Relaxed structures from a DFT study of the CsCl-type RuAl(110) / 3 atomic planes of Ta-terminated rock-salt TaN(111) / CsCl-type RuAl(110) junction

They can include metastable forms and reference structures, such as a clean host or a free molecule. Learned potentials proposed many of the starting structures, and made any amorphous part.

The stack (Al80N12Ru80Ta24), relaxed in r2SCAN under constraints:
196
Lattice="6.05 0 0 0 16.6345 0 0 0 38" pbc="T T F"
Al 1.512 0 6.5
Al 4.537 0 6.5
Ru 0 2.079 6.5
Ru 3.025 2.079 6.5
Al 1.512 4.159 6.5
Al 4.537 4.159 6.5
Ru 0 6.238 6.5
Ru 3.025 6.238 6.5
Al 1.512 8.317 6.5
Al 4.537 8.317 6.5
Ru 0 10.397 6.5
Ru 3.025 10.397 6.5
Al 1.512 12.476 6.5
Al 4.537 12.476 6.5
Ru 0 14.555 6.5
Ru 3.025 14.555 6.5
Ru 0 0 8.607
Ru 3.025 0 8.607
Al 1.512 2.079 8.607
Al 4.537 2.079 8.607
Ru 0 4.159 8.607
Ru 3.025 4.159 8.607
Al 1.512 6.238 8.607
Al 4.537 6.238 8.607
Ru 0 8.317 8.607
Ru 3.025 8.317 8.607
Al 1.512 10.397 8.607
Al 4.537 10.397 8.607
Ru 0 12.476 8.607
Ru 3.025 12.476 8.607
Al 1.512 14.555 8.607
Al 4.537 14.555 8.607
Al 1.551 0.005 10.705
Al 4.576 0.005 10.705
Ru 0.013 2.08 10.72
Ru 3.038 2.08 10.72
Al 1.492 4.156 10.696
Al 4.517 4.156 10.696
Ru 2.985 6.242 10.69
Ru 6.01 6.242 10.69
Al 1.475 8.323 10.705
Al 4.5 8.323 10.705
Ru 3.011 10.397 10.72
Ru 6.036 10.397 10.72
Al 1.533 12.473 10.697
Al 4.558 12.473 10.697
Ru 0.04 14.559 10.69
Ru 3.065 14.559 10.69
Al 1.552 2.07 12.846
Al 4.577 2.07 12.846
Ru 2.971 4.164 12.819
Ru 5.996 4.164 12.819
Al 1.415 6.237 12.778
Al 4.44 6.237 12.778
Ru 2.923 8.307 12.835
Ru 5.948 8.307 12.835
Al 1.473 10.387 12.847
Al 4.498 10.387 12.847
Ru 0.054 12.481 12.821
Ru 3.079 12.481 12.821
Al 1.61 14.554 12.778
Al 4.635 14.554 12.778
Ru 0.102 16.625 12.835
Ru 3.127 16.625 12.835
Al 1.38 4.16 14.814
Al 4.405 4.16 14.814
Al 1.29 8.268 14.835
Al 4.315 8.268 14.835
Al 1.645 12.476 14.815
Al 4.67 12.476 14.815
Al 1.735 16.586 14.835
Al 4.76 16.586 14.835
Ru 2.736 6.212 15.076
Ru 5.761 6.212 15.076
Ru 0.289 14.529 15.076
Ru 3.314 14.529 15.076
Ru 0.126 2.053 15.158
Ru 3.151 2.053 15.158
Ru 2.899 10.369 15.159
Ru 5.924 10.369 15.159
Ta 0.569 0.662 17.236
Ta 3.594 0.662 17.236
Ta 1.023 6.288 17.184
Ta 4.048 6.288 17.184
Ta 2.456 8.978 17.235
Ta 5.481 8.978 17.235
Ta 2.001 14.607 17.184
Ta 5.026 14.607 17.184
Ta 2.371 3.435 17.316
Ta 5.396 3.435 17.316
Ta 0.653 11.752 17.318
Ta 3.678 11.752 17.318
N 2.125 1.53 18.505
N 5.15 1.53 18.505
N 0.898 4.507 18.465
N 3.923 4.507 18.465
N 2.546 7.176 18.485
N 5.571 7.176 18.485
N 0.899 9.843 18.508
N 3.924 9.843 18.508
N 2.124 12.827 18.463
N 5.149 12.827 18.463
N 0.477 15.494 18.485
N 3.502 15.494 18.485
Ta 0.653 2.601 19.654
Ta 3.678 2.601 19.654
Ta 2.454 5.374 19.735
Ta 5.479 5.374 19.734
Ta 2.37 10.919 19.652
Ta 5.395 10.919 19.652
Ta 0.567 13.692 19.735
Ta 3.592 13.692 19.735
Ta 1.022 8.063 19.786
Ta 4.047 8.063 19.786
Ta 2 16.383 19.786
Ta 5.025 16.383 19.786
Ru 2.897 3.983 21.812
Ru 5.922 3.983 21.812
Ru 0.125 12.301 21.811
Ru 3.15 12.301 21.811
Ru 2.734 8.142 21.894
Ru 5.759 8.142 21.894
Ru 0.287 16.459 21.894
Ru 3.312 16.459 21.894
Al 1.288 6.084 22.135
Al 4.313 6.084 22.135
Al 1.734 14.402 22.135
Al 4.759 14.402 22.135
Al 1.643 1.876 22.156
Al 4.668 1.876 22.156
Al 1.379 10.194 22.155
Al 4.404 10.194 22.155
Al 1.471 3.966 24.124
Al 4.496 3.966 24.124
Ru 2.921 6.046 24.135
Ru 5.946 6.046 24.135
Ru 2.97 10.189 24.15
Ru 5.995 10.189 24.15
Al 1.551 12.284 24.124
Al 4.576 12.284 24.124
Ru 0.1 14.363 24.135
Ru 3.125 14.363 24.135
Ru 0.052 1.872 24.151
Ru 3.077 1.872 24.151
Al 1.413 8.116 24.193
Al 4.438 8.116 24.193
Al 1.609 16.433 24.192
Al 4.634 16.433 24.192
Ru 0.012 12.273 26.25
Ru 3.037 12.273 26.25
Al 1.531 1.88 26.274
Al 4.556 1.88 26.274
Ru 3.01 3.956 26.251
Ru 6.035 3.956 26.251
Al 1.473 6.031 26.265
Al 4.498 6.031 26.265
Ru 2.983 8.111 26.28
Ru 6.008 8.111 26.28
Al 1.491 10.198 26.274
Al 4.516 10.198 26.274
Al 1.549 14.348 26.265
Al 4.574 14.348 26.265
Ru 0.038 16.428 26.28
Ru 3.063 16.428 26.28
Ru 3.023 1.877 28.364
Ru 6.048 1.877 28.364
Al 1.511 3.957 28.364
Al 4.536 3.957 28.364
Ru 3.023 6.036 28.364
Ru 6.048 6.036 28.364
Al 1.511 8.115 28.364
Al 4.536 8.115 28.364
Ru 3.023 10.195 28.364
Ru 6.048 10.195 28.364
Al 1.511 12.274 28.364
Al 4.536 12.274 28.364
Ru 3.023 14.353 28.364
Ru 6.048 14.353 28.364
Al 1.511 16.433 28.364
Al 4.536 16.433 28.364
Al 1.511 1.877 30.47
Al 4.536 1.877 30.47
Ru 3.023 3.957 30.47
Ru 6.048 3.957 30.47
Al 1.511 6.036 30.47
Al 4.536 6.036 30.47
Ru 3.023 8.115 30.47
Ru 6.048 8.115 30.47
Al 1.511 10.195 30.47
Al 4.536 10.195 30.47
Ru 3.023 12.274 30.47
Ru 6.048 12.274 30.47
Al 1.511 14.353 30.47
Al 4.536 14.353 30.47
Ru 3.023 16.433 30.47
Ru 6.048 16.433 30.47

The stack (Al80N12Ru80Ta24), relaxed in r2SCAN under constraints:
196
Lattice="6.05 0 0 0 16.6345 0 0 0 38" pbc="T T F"
Ru 0.002 2.071 6.5
Ru 3.027 2.071 6.5
Al 1.515 4.151 6.5
Al 4.54 4.151 6.5
Ru 0.002 6.23 6.5
Ru 3.027 6.23 6.5
Al 1.515 8.309 6.5
Al 4.54 8.309 6.5
Ru 0.002 10.389 6.5
Ru 3.027 10.389 6.5
Al 1.515 12.468 6.5
Al 4.54 12.468 6.5
Ru 0.002 14.547 6.5
Ru 3.027 14.547 6.5
Al 1.515 16.626 6.5
Al 4.54 16.626 6.5
Al 1.515 2.071 8.607
Al 4.54 2.071 8.607
Ru 0.002 4.151 8.607
Ru 3.027 4.151 8.607
Al 1.515 6.23 8.607
Al 4.54 6.23 8.607
Ru 0.002 8.309 8.607
Ru 3.027 8.309 8.607
Al 1.515 10.389 8.607
Al 4.54 10.389 8.607
Ru 0.002 12.468 8.607
Ru 3.027 12.468 8.607
Al 1.515 14.547 8.607
Al 4.54 14.547 8.607
Ru 0.002 16.626 8.607
Ru 3.027 16.626 8.607
Ru 2.984 2.076 10.695
Ru 6.009 2.076 10.695
Al 1.477 4.155 10.702
Al 4.502 4.155 10.702
Ru 3.019 6.231 10.72
Ru 6.044 6.231 10.72
Al 1.542 8.308 10.691
Al 4.567 8.308 10.691
Ru 0.045 10.393 10.695
Ru 3.07 10.393 10.695
Al 1.552 12.472 10.702
Al 4.577 12.472 10.702
Ru 0.01 14.548 10.72
Ru 3.035 14.548 10.72
Al 1.487 16.625 10.691
Al 4.512 16.625 10.691
Ru 2.953 -0.001 12.809
Ru 5.978 -0.001 12.809
Al 1.411 2.07 12.799
Al 4.436 2.07 12.799
Ru 2.926 4.139 12.829
Ru 5.951 4.139 12.829
Al 1.489 6.22 12.843
Al 4.514 6.22 12.843
Ru 0.077 8.316 12.809
Ru 3.102 8.316 12.809
Al 1.618 10.388 12.799
Al 4.643 10.388 12.799
Ru 0.103 12.457 12.828
Ru 3.128 12.457 12.828
Al 1.54 14.537 12.843
Al 4.565 14.537 12.843
Al 1.341 0.015 14.794
Al 4.366 0.015 14.794
Al 1.288 4.076 14.83
Al 4.313 4.076 14.83
Al 1.688 8.332 14.794
Al 4.713 8.332 14.794
Al 1.741 12.393 14.83
Al 4.766 12.393 14.83
Ru 2.714 2.047 15.124
Ru 5.739 2.047 15.124
Ru 2.944 6.202 15.149
Ru 5.969 6.202 15.149
Ru 0.315 10.364 15.124
Ru 3.34 10.364 15.124
Ru 0.087 14.519 15.148
Ru 3.112 14.519 15.148
Ta 2.513 4.744 17.194
Ta 5.538 4.744 17.193
Ta 0.516 13.063 17.194
Ta 3.541 13.063 17.194
Ta 0.976 2.042 17.296
Ta 4.001 2.041 17.296
Ta 0.752 7.573 17.255
Ta 3.777 7.573 17.255
Ta 2.054 10.359 17.296
Ta 5.079 10.359 17.296
Ta 2.277 15.89 17.254
Ta 5.302 15.89 17.254
N 0.996 5.686 18.423
N 4.021 5.686 18.423
N 2.032 14.003 18.422
N 5.057 14.003 18.422
N 0.758 0.176 18.498
N 3.783 0.176 18.498
N 2.27 8.494 18.498
N 5.295 8.494 18.498
N 2.509 2.984 18.573
N 5.534 2.984 18.573
N 0.519 11.301 18.572
N 3.544 11.301 18.573
Ta 2.263 1.097 19.741
Ta 5.288 1.097 19.741
Ta 2.487 6.629 19.699
Ta 5.512 6.629 19.699
Ta 0.764 9.415 19.74
Ta 3.789 9.414 19.74
Ta 0.539 14.946 19.699
Ta 3.565 14.946 19.699
Ta 0.999 3.925 19.802
Ta 4.024 3.925 19.802
Ta 2.027 12.243 19.802
Ta 5.052 12.243 19.802
Ru 1.429 2.469 21.847
Ru 4.453 2.469 21.847
Ru 1.597 10.785 21.846
Ru 4.622 10.785 21.846
Ru 1.201 6.623 21.871
Ru 4.226 6.623 21.871
Ru 1.826 14.94 21.871
Ru 4.851 14.94 21.871
Al 0.174 0.338 22.201
Al 3.199 0.338 22.201
Al 2.799 4.594 22.165
Al 5.824 4.594 22.165
Al 2.852 8.655 22.201
Al 5.877 8.655 22.201
Al 0.227 12.912 22.165
Al 3.252 12.912 22.165
Ru 1.588 0.354 24.187
Ru 4.613 0.354 24.187
Al 3 2.45 24.152
Al 6.025 2.45 24.152
Ru 1.412 4.53 24.167
Ru 4.437 4.53 24.167
Al 2.922 6.6 24.196
Al 5.947 6.6 24.196
Ru 1.439 8.671 24.186
Ru 4.464 8.671 24.186
Al 0.026 10.767 24.152
Al 3.051 10.767 24.152
Ru 1.614 12.848 24.167
Ru 4.639 12.848 24.167
Al 0.104 14.917 24.196
Al 3.129 14.917 24.196
Al 0.028 0.362 26.305
Al 3.053 0.362 26.305
Ru 1.505 2.439 26.276
Ru 4.53 2.439 26.276
Al 2.988 4.515 26.293
Al 6.013 4.515 26.293
Ru 1.47 6.595 26.3
Ru 4.495 6.595 26.3
Al 2.998 8.68 26.304
Al 6.023 8.68 26.304
Ru 1.522 10.757 26.275
Ru 4.547 10.757 26.275
Al 0.038 12.832 26.293
Al 3.063 12.832 26.293
Ru 1.557 14.912 26.3
Ru 4.582 14.912 26.3
Ru 1.513 0.361 28.389
Ru 4.538 0.361 28.389
Al 0.001 2.441 28.389
Al 3.026 2.441 28.389
Ru 1.513 4.52 28.389
Ru 4.538 4.52 28.389
Al 0.001 6.599 28.389
Al 3.026 6.599 28.389
Ru 1.513 8.679 28.389
Ru 4.538 8.679 28.389
Al 0.001 10.758 28.389
Al 3.026 10.758 28.389
Ru 1.513 12.837 28.389
Ru 4.538 12.837 28.389
Al 0.001 14.917 28.389
Al 3.026 14.917 28.389
Al 0.001 0.361 30.495
Al 3.026 0.361 30.495
Ru 1.513 2.441 30.495
Ru 4.538 2.441 30.495
Al 0.001 4.52 30.495
Al 3.026 4.52 30.495
Ru 1.513 6.599 30.495
Ru 4.538 6.599 30.495
Al 0.001 8.679 30.495
Al 3.026 8.679 30.495
Ru 1.513 10.758 30.495
Ru 4.538 10.758 30.495
Al 0.001 12.837 30.495
Al 3.026 12.837 30.495
Ru 1.513 14.917 30.495
Ru 4.538 14.917 30.495

The stack (Al80N12Ru80Ta24), relaxed in r2SCAN under constraints:
196
Lattice="6.05 0 0 0 16.6345 0 0 0 38" pbc="T T F"
Ru 0.002 2.071 6.5
Ru 3.027 2.071 6.5
Al 1.515 4.151 6.5
Al 4.54 4.151 6.5
Ru 0.002 6.23 6.5
Ru 3.027 6.23 6.5
Al 1.515 8.309 6.5
Al 4.54 8.309 6.5
Ru 0.002 10.389 6.5
Ru 3.027 10.389 6.5
Al 1.515 12.468 6.5
Al 4.54 12.468 6.5
Ru 0.002 14.547 6.5
Ru 3.027 14.547 6.5
Al 1.515 16.626 6.5
Al 4.54 16.626 6.5
Al 1.515 2.071 8.607
Al 4.54 2.071 8.607
Ru 0.002 4.151 8.607
Ru 3.027 4.151 8.607
Al 1.515 6.23 8.607
Al 4.54 6.23 8.607
Ru 0.002 8.309 8.607
Ru 3.027 8.309 8.607
Al 1.515 10.389 8.607
Al 4.54 10.389 8.607
Ru 0.002 12.468 8.607
Ru 3.027 12.468 8.607
Al 1.515 14.547 8.607
Al 4.54 14.547 8.607
Ru 0.002 16.626 8.607
Ru 3.027 16.626 8.607
Ru 2.981 2.072 10.694
Ru 6.006 2.072 10.694
Al 1.477 4.152 10.704
Al 4.502 4.152 10.704
Ru 3.02 6.225 10.719
Ru 6.045 6.225 10.719
Al 1.543 8.304 10.692
Al 4.568 8.304 10.692
Ru 0.048 10.389 10.695
Ru 3.073 10.389 10.695
Al 1.553 12.468 10.704
Al 4.578 12.468 10.704
Ru 0.01 14.542 10.718
Ru 3.035 14.542 10.718
Al 1.486 16.621 10.691
Al 4.511 16.621 10.691
Al 1.407 2.074 12.787
Al 4.432 2.074 12.787
Ru 2.923 4.141 12.838
Ru 5.948 4.141 12.838
Al 1.492 6.224 12.84
Al 4.517 6.224 12.84
Ru 0.078 8.315 12.811
Ru 3.103 8.315 12.811
Al 1.622 10.392 12.789
Al 4.647 10.392 12.789
Ru 0.107 12.46 12.839
Ru 3.131 12.46 12.839
Al 1.539 14.541 12.84
Al 4.564 14.541 12.84
Ru 2.951 16.632 12.809
Ru 5.976 16.632 12.809
Al 1.335 0.025 14.796
Al 4.36 0.025 14.796
Al 1.28 4.106 14.842
Al 4.305 4.106 14.842
Al 1.694 8.342 14.798
Al 4.719 8.342 14.798
Al 1.749 12.424 14.844
Al 4.774 12.424 14.844
Ru 2.703 2.063 15.099
Ru 5.728 2.063 15.099
Ru 0.324 10.381 15.101
Ru 3.349 10.381 15.101
Ru 2.948 6.219 15.152
Ru 5.973 6.219 15.152
Ru 0.086 14.536 15.151
Ru 3.111 14.536 15.151
Ta 0.986 2.151 17.24
Ta 4.011 2.151 17.24
Ta 0.579 7.693 17.219
Ta 3.604 7.693 17.219
Ta 2.039 10.468 17.242
Ta 5.064 10.468 17.242
Ta 2.444 16.008 17.217
Ta 5.469 16.008 17.217
Ta 2.332 4.872 17.285
Ta 5.357 4.872 17.285
Ta 0.689 13.184 17.286
Ta 3.714 13.184 17.286
N 0.945 0.347 18.446
N 3.97 0.347 18.446
N 2.078 8.662 18.449
N 5.103 8.662 18.449
N 2.459 3.059 18.545
N 5.484 3.059 18.545
N 0.757 5.86 18.497
N 3.782 5.859 18.497
N 0.565 11.374 18.549
N 3.59 11.374 18.549
N 2.267 14.177 18.497
N 5.292 14.177 18.497
Ta 2.207 6.848 19.709
Ta 5.232 6.848 19.709
Ta 0.82 15.17 19.709
Ta 3.845 15.17 19.709
Ta 2.497 1.253 19.753
Ta 5.522 1.253 19.753
Ta 0.934 4.027 19.776
Ta 3.959 4.027 19.776
Ta 0.526 9.569 19.755
Ta 3.551 9.569 19.755
Ta 2.091 12.347 19.778
Ta 5.116 12.347 19.778
Ru 1.586 5.504 21.843
Ru 4.611 5.504 21.843
Ru 1.427 13.821 21.844
Ru 4.451 13.821 21.844
Ru 1.187 1.342 21.894
Ru 4.212 1.342 21.894
Ru 1.833 9.66 21.896
Ru 4.858 9.66 21.896
Al 2.841 3.381 22.196
Al 5.866 3.381 22.196
Al 0.23 7.617 22.153
Al 3.255 7.617 22.153
Al 0.177 11.698 22.199
Al 3.202 11.698 22.199
Al 2.787 15.933 22.151
Al 5.812 15.933 22.151
Al 2.914 1.332 24.206
Al 5.939 1.332 24.206
Ru 1.432 3.409 24.184
Ru 4.457 3.409 24.184
Al 0.018 5.5 24.154
Al 3.043 5.5 24.154
Ru 1.612 7.582 24.157
Ru 4.637 7.582 24.157
Al 0.104 9.649 24.208
Al 3.129 9.649 24.208
Ru 1.585 11.726 24.186
Ru 4.61 11.726 24.186
Al 2.998 13.817 24.155
Al 6.023 13.817 24.155
Ru 1.405 15.898 24.156
Ru 4.43 15.898 24.156
Ru 1.463 1.335 26.3
Ru 4.488 1.335 26.3
Al 2.993 3.419 26.303
Al 6.018 3.419 26.303
Ru 1.516 5.498 26.276
Ru 4.541 5.498 26.276
Al 0.034 7.572 26.291
Al 3.059 7.572 26.291
Ru 1.555 9.651 26.301
Ru 4.58 9.651 26.301
Al 0.025 11.736 26.304
Al 3.05 11.736 26.304
Ru 1.501 13.815 26.277
Ru 4.526 13.815 26.277
Al 2.983 15.89 26.291
Al 6.008 15.89 26.291
Al 3.021 1.335 28.388
Al 6.046 1.335 28.388
Ru 1.509 3.414 28.388
Ru 4.534 3.414 28.388
Al 3.021 5.493 28.388
Al 6.046 5.493 28.388
Ru 1.509 7.573 28.388
Ru 4.534 7.573 28.388
Al 3.021 9.652 28.388
Al 6.046 9.652 28.388
Ru 1.509 11.731 28.388
Ru 4.534 11.731 28.388
Al 3.021 13.811 28.388
Al 6.046 13.811 28.388
Ru 1.509 15.89 28.388
Ru 4.534 15.89 28.388
Ru 1.509 1.335 30.495
Ru 4.534 1.335 30.495
Al 3.021 3.414 30.495
Al 6.046 3.414 30.495
Ru 1.509 5.493 30.495
Ru 4.534 5.493 30.495
Al 3.021 7.573 30.495
Al 6.046 7.573 30.495
Ru 1.509 9.652 30.495
Ru 4.534 9.652 30.495
Al 3.021 11.731 30.495
Al 6.046 11.731 30.495
Ru 1.509 13.811 30.495
Ru 4.534 13.811 30.495
Al 3.021 15.89 30.495
Al 6.046 15.89 30.495

The stack (Al80N12Ru80Ta24), relaxed in r2SCAN under constraints:
196
Lattice="6.05 0 0 0 16.6345 0 0 0 38" pbc="T T F"
Al 1.512 0 6.5
Al 4.537 0 6.5
Ru 0 2.079 6.5
Ru 3.025 2.079 6.5
Al 1.512 4.159 6.5
Al 4.537 4.159 6.5
Ru 0 6.238 6.5
Ru 3.025 6.238 6.5
Al 1.512 8.317 6.5
Al 4.537 8.317 6.5
Ru 0 10.397 6.5
Ru 3.025 10.397 6.5
Al 1.512 12.476 6.5
Al 4.537 12.476 6.5
Ru 0 14.555 6.5
Ru 3.025 14.555 6.5
Ru 0 0 8.607
Ru 3.025 0 8.607
Al 1.512 2.079 8.607
Al 4.537 2.079 8.607
Ru 0 4.159 8.607
Ru 3.025 4.159 8.607
Al 1.512 6.238 8.607
Al 4.537 6.238 8.607
Ru 0 8.317 8.607
Ru 3.025 8.317 8.607
Al 1.512 10.397 8.607
Al 4.537 10.397 8.607
Ru 0 12.476 8.607
Ru 3.025 12.476 8.607
Al 1.512 14.555 8.607
Al 4.537 14.555 8.607
Al 1.541 0 10.69
Al 4.566 0 10.69
Ru 3.018 2.077 10.719
Ru 6.043 2.077 10.719
Al 1.476 4.153 10.701
Al 4.501 4.153 10.701
Ru 2.983 6.232 10.695
Ru 6.008 6.232 10.695
Al 1.486 8.317 10.69
Al 4.511 8.317 10.69
Ru 0.009 10.394 10.719
Ru 3.034 10.394 10.719
Al 1.551 12.47 10.701
Al 4.576 12.47 10.701
Ru 0.044 14.55 10.694
Ru 3.069 14.55 10.694
Al 1.488 2.087 12.842
Al 4.513 2.087 12.842
Ru 2.926 4.167 12.827
Ru 5.951 4.167 12.827
Al 1.41 6.237 12.798
Al 4.435 6.237 12.798
Ru 2.953 8.308 12.808
Ru 5.978 8.308 12.808
Al 1.54 10.404 12.842
Al 4.565 10.404 12.842
Ru 0.103 12.485 12.827
Ru 3.128 12.485 12.827
Al 1.618 14.554 12.797
Al 4.643 14.554 12.797
Ru 0.076 16.626 12.807
Ru 3.101 16.626 12.807
Al 1.288 4.231 14.828
Al 4.313 4.231 14.828
Al 1.342 8.291 14.792
Al 4.367 8.291 14.792
Al 1.741 12.547 14.827
Al 4.766 12.547 14.827
Al 1.69 16.607 14.792
Al 4.715 16.607 14.792
Ru 2.943 2.104 15.146
Ru 5.968 2.104 15.145
Ru 2.715 6.26 15.122
Ru 5.74 6.26 15.122
Ru 0.088 10.423 15.146
Ru 3.113 10.423 15.146
Ru 0.315 14.575 15.119
Ru 3.34 14.575 15.119
Ta 2.511 3.56 17.191
Ta 5.537 3.56 17.191
Ta 0.513 11.881 17.191
Ta 3.538 11.881 17.191
Ta 0.751 0.733 17.252
Ta 3.776 0.733 17.252
Ta 0.974 6.264 17.295
Ta 3.999 6.264 17.295
Ta 2.276 9.053 17.254
Ta 5.301 9.053 17.254
Ta 2.051 14.584 17.293
Ta 5.076 14.584 17.293
N 0.998 2.618 18.42
N 4.023 2.619 18.42
N 2.031 10.94 18.42
N 5.056 10.94 18.42
N 0.758 8.13 18.495
N 3.783 8.13 18.495
N 2.271 16.448 18.495
N 5.296 16.448 18.495
N 2.51 5.321 18.57
N 5.535 5.321 18.57
N 0.519 13.642 18.57
N 3.544 13.642 18.57
Ta 2.49 1.677 19.697
Ta 5.514 1.677 19.697
Ta 2.265 7.208 19.736
Ta 5.29 7.208 19.736
Ta 0.542 9.996 19.695
Ta 3.567 9.996 19.695
Ta 0.766 15.528 19.738
Ta 3.791 15.527 19.738
Ta 1.003 4.38 19.799
Ta 4.028 4.379 19.799
Ta 2.029 12.7 19.799
Ta 5.054 12.7 19.799
Ru 1.428 5.837 21.844
Ru 4.453 5.838 21.844
Ru 1.598 14.156 21.845
Ru 4.623 14.156 21.845
Ru 1.201 1.684 21.871
Ru 4.226 1.684 21.871
Ru 1.826 10 21.868
Ru 4.851 10 21.868
Al 2.8 3.713 22.163
Al 5.825 3.713 22.163
Al 0.174 7.969 22.198
Al 3.199 7.969 22.198
Al 0.228 12.029 22.162
Al 3.253 12.029 22.162
Al 2.851 16.288 22.198
Al 5.876 16.288 22.198
Al 3.001 5.856 24.148
Al 6.026 5.856 24.148
Al 0.028 14.173 24.148
Al 3.053 14.173 24.148
Al 2.923 1.706 24.193
Al 5.948 1.706 24.193
Ru 1.413 3.775 24.163
Ru 4.438 3.775 24.163
Ru 1.589 7.952 24.182
Ru 4.614 7.952 24.182
Al 0.106 10.023 24.192
Al 3.131 10.023 24.192
Ru 1.615 12.093 24.163
Ru 4.64 12.093 24.163
Ru 1.44 16.269 24.183
Ru 4.465 16.269 24.183
Ru 1.472 1.71 26.296
Ru 4.497 1.71 26.296
Al 2.99 3.79 26.289
Al 6.015 3.79 26.289
Ru 1.507 5.866 26.271
Ru 4.532 5.866 26.271
Al 0.03 7.943 26.3
Al 3.055 7.943 26.3
Ru 1.559 10.028 26.295
Ru 4.583 10.028 26.295
Al 0.04 12.107 26.289
Al 3.065 12.107 26.289
Ru 1.524 14.183 26.271
Ru 4.549 14.183 26.271
Al 3 16.26 26.3
Al 6.025 16.26 26.3
Al 0.004 1.705 28.383
Al 3.029 1.705 28.383
Ru 1.516 3.784 28.383
Ru 4.541 3.784 28.383
Al 0.004 5.863 28.383
Al 3.029 5.863 28.383
Ru 1.516 7.943 28.383
Ru 4.541 7.943 28.383
Al 0.004 10.022 28.383
Al 3.029 10.022 28.383
Ru 1.516 12.101 28.383
Ru 4.541 12.101 28.383
Al 0.004 14.181 28.383
Al 3.029 14.181 28.383
Ru 1.516 16.26 28.383
Ru 4.541 16.26 28.383
Ru 1.516 1.705 30.49
Ru 4.541 1.705 30.49
Al 0.004 3.784 30.49
Al 3.029 3.784 30.49
Ru 1.516 5.863 30.49
Ru 4.541 5.863 30.49
Al 0.004 7.943 30.49
Al 3.029 7.943 30.49
Ru 1.516 10.022 30.49
Ru 4.541 10.022 30.49
Al 0.004 12.101 30.49
Al 3.029 12.101 30.49
Ru 1.516 14.181 30.49
Ru 4.541 14.181 30.49
Al 0.004 16.26 30.49
Al 3.029 16.26 30.49

One of the parted halves (Al40N12Ru40Ta24), relaxed in r2SCAN with the first 32 atoms held:
116
Lattice="6.05 0 0 0 16.6345 0 0 0 38" pbc="T T F"
Al 1.512 0 6.5
Al 4.537 0 6.5
Ru 0 2.079 6.5
Ru 3.025 2.079 6.5
Al 1.512 4.159 6.5
Al 4.537 4.159 6.5
Ru 0 6.238 6.5
Ru 3.025 6.238 6.5
Al 1.512 8.317 6.5
Al 4.537 8.317 6.5
Ru 0 10.397 6.5
Ru 3.025 10.397 6.5
Al 1.512 12.476 6.5
Al 4.537 12.476 6.5
Ru 0 14.555 6.5
Ru 3.025 14.555 6.5
Ru 0 0 8.607
Ru 3.025 0 8.607
Al 1.512 2.079 8.607
Al 4.537 2.079 8.607
Ru 0 4.159 8.607
Ru 3.025 4.159 8.607
Al 1.512 6.238 8.607
Al 4.537 6.238 8.607
Ru 0 8.317 8.607
Ru 3.025 8.317 8.607
Al 1.512 10.397 8.607
Al 4.537 10.397 8.607
Ru 0 12.476 8.607
Ru 3.025 12.476 8.607
Al 1.512 14.555 8.607
Al 4.537 14.555 8.607
Al 1.557 0.006 10.707
Al 4.582 0.006 10.707
Ru 0.018 2.081 10.72
Ru 3.043 2.081 10.72
Al 1.492 4.158 10.69
Al 4.517 4.158 10.69
Ru 2.982 6.244 10.691
Ru 6.007 6.244 10.691
Al 1.469 8.324 10.707
Al 4.494 8.324 10.707
Ru 3.008 10.398 10.719
Ru 6.033 10.398 10.719
Al 1.534 12.475 10.691
Al 4.559 12.475 10.691
Ru 0.044 14.561 10.691
Ru 3.069 14.561 10.691
Al 1.565 2.069 12.848
Al 4.59 2.069 12.847
Ru 2.968 4.168 12.806
Ru 5.993 4.168 12.806
Al 1.405 6.243 12.786
Al 4.43 6.243 12.786
Ru 2.907 8.309 12.838
Ru 5.932 8.309 12.838
Al 1.461 10.387 12.847
Al 4.486 10.387 12.847
Ru 0.058 12.485 12.808
Ru 3.083 12.485 12.808
Al 1.621 14.559 12.786
Al 4.646 14.559 12.786
Ru 0.119 16.626 12.839
Ru 3.144 16.626 12.839
Al 1.374 4.17 14.79
Al 4.4 4.17 14.79
Al 1.26 8.27 14.843
Al 4.284 8.27 14.843
Al 1.651 12.486 14.791
Al 4.676 12.486 14.791
Al 1.767 16.586 14.844
Al 4.792 16.586 14.844
Ru 2.689 6.218 15.101
Ru 5.714 6.218 15.101
Ru 0.337 14.534 15.102
Ru 3.363 14.534 15.102
Ru 0.178 2.053 15.156
Ru 3.204 2.053 15.156
Ru 2.848 10.37 15.157
Ru 5.873 10.369 15.156
Ta 0.957 6.261 17.242
Ta 3.982 6.262 17.242
Ta 2.071 14.581 17.243
Ta 5.096 14.581 17.243
Ta 0.576 0.579 17.253
Ta 3.601 0.579 17.253
Ta 2.314 3.355 17.279
Ta 5.339 3.355 17.279
Ta 2.449 8.897 17.253
Ta 5.474 8.897 17.253
Ta 0.712 11.672 17.281
Ta 3.737 11.672 17.281
N 0.812 4.446 18.39
N 3.837 4.447 18.39
N 2.213 12.765 18.39
N 5.238 12.765 18.391
N 2.119 1.444 18.493
N 5.144 1.445 18.493
N 2.446 7.134 18.541
N 5.471 7.133 18.541
N 0.907 9.761 18.492
N 3.932 9.76 18.493
N 0.58 15.453 18.542
N 3.605 15.453 18.542
Ta 0.679 2.555 19.587
Ta 3.704 2.555 19.587
Ta 2.348 10.872 19.586
Ta 5.373 10.872 19.586
Ta 2.337 5.267 19.676
Ta 5.362 5.267 19.676
Ta 0.688 13.585 19.676
Ta 3.713 13.585 19.676
Ta 0.891 8.023 19.785
Ta 3.916 8.023 19.786
Ta 2.136 16.341 19.787
Ta 5.161 16.341 19.788
